Relaxed crystal structures

RhAgCdSi (F-43m), relaxed in r2SCAN:
{"group": "F-43m", "cell": {"a": 6.315}, "sites": [["Si", "4a", 0, 0, 0], ["Cd", "4b", 0.5, 0.5, 0.5], ["Rh", "4c", 0.25, 0.25, 0.25], ["Ag", "4d", 0.75, 0.75, 0.75]]}

LiMgRhSi (F-43m), relaxed in r2SCAN:
{"group": "F-43m", "cell": {"a": 6.011}, "sites": [["Si", "4a", 0, 0, 0], ["Mg", "4b", 0.5, 0.5, 0.5], ["Rh", "4c", 0.25, 0.25, 0.25], ["Li", "4d", 0.75, 0.75, 0.75]]}
